Relaxed crystal structures

SrTiF5 (C2/c), relaxed in r2SCAN:
{"group": "C2/c", "cell": {"a": 9.432, "b": 6.819, "c": 7.915, "beta": 114.68}, "sites": [["Sr", "4e", 0, 0.5456, 0.25], ["Ti", "4a", 0, 0, 0], ["F", "4e", 0, 0.9233, 0.25], ["F", "8f", 0.0108, 0.7078, 0.9722], ["F", "8f", 0.7802, 0.9816, 0.8875]]}

BaAlF5 (Immm), relaxed in r2SCAN:
{"group": "Immm", "cell": {"a": 3.972, "b": 5.737, "c": 8.184}, "sites": [["Ba", "2a", 0, 0, 0], ["Al", "2c", 0.5, 0.5, 0], ["F", "2d", 0.5, 0, 0.5], ["F", "8l", 0, 0.2245, 0.3537]]}

CsTiF5 (Pnma), relaxed in r2SCAN:
{"group": "Pnma", "cell": {"a": 11.029, "b": 5.665, "c": 8.013}, "sites": [["Cs", "4c", 0.312, 0.75, 0.1447], ["Ti", "4c", 0.045, 0.25, 0.1639], ["F", "4a", 0, 0, 0], ["F", "8d", 0.0845, 0.0186, 0.3099], ["F", "4c", 0.8823, 0.25, 0.2117], ["F", "4c", 0.1899, 0.25, 0.0511]]}

KHfF5 (Pnma), relaxed in r2SCAN:
{"group": "Pnma", "cell": {"a": 11.816, "b": 6.227, "c": 6.599}, "sites": [["K", "4c", 0.2454, 0.75, 0.1443], ["Hf", "4c", 0.0444, 0.25, 0.1981], ["F", "4a", 0, 0, 0], ["F", "8d", 0.1075, 0.0294, 0.376], ["F", "4c", 0.8802, 0.25, 0.2363], ["F", "4c", 0.1763, 0.25, 0.015]]}

SrZrF5 (C2/c), relaxed in r2SCAN:
{"group": "C2/c", "cell": {"a": 9.683, "b": 7.189, "c": 7.977, "beta": 113.72}, "sites": [["Sr", "4e", 0, 0.5246, 0.25], ["Zr", "4a", 0, 0, 0], ["F", "4e", 0, 0.8732, 0.25], ["F", "8f", 0.0034, 0.6999, 0.9795], ["F", "8f", 0.7725, 0.9915, 0.8842]]}

SrTiF5 (P212121), relaxed in r2SCAN:
{"group": "P2_12_12_1", "cell": {"a": 10.18, "b": 5.261, "c": 7.181}, "sites": [["Sr", "4a", 0.2928, 0.7274, 0.4317], ["Ti", "4a", 0.0459, 0.2256, 0.4196], ["F", "4a", 0.9174, 0.0491, 0.237], ["F", "4a", 0.0379, 0.8982, 0.5473], ["F", "4a", 0.1719, 0.3801, 0.5979], ["F", "4a", 0.9046, 0.3563, 0.552], ["F", "4a", 0.1826, 0.0896, 0.2608]]}

SrTiF5 (P21/c), relaxed in r2SCAN:
{"group": "P2_1/c", "cell": {"a": 5.761, "b": 10.507, "c": 7.911, "beta": 109.37}, "sites": [["Sr", "4e", 0.969, 0.979, 0.2427], ["Ti", "4e", 0.61, 0.7452, 0.4032], ["F", "4e", 0.6487, 0.7944, 0.1636], ["F", "4e", 0.8495, 0.8826, 0.4936], ["F", "4e", 0.898, 0.8761, 0.9479], ["F", "4e", 0.3285, 0.8556, 0.3615], ["F", "4e", 0.4, 0.8946, 0.8158]]}
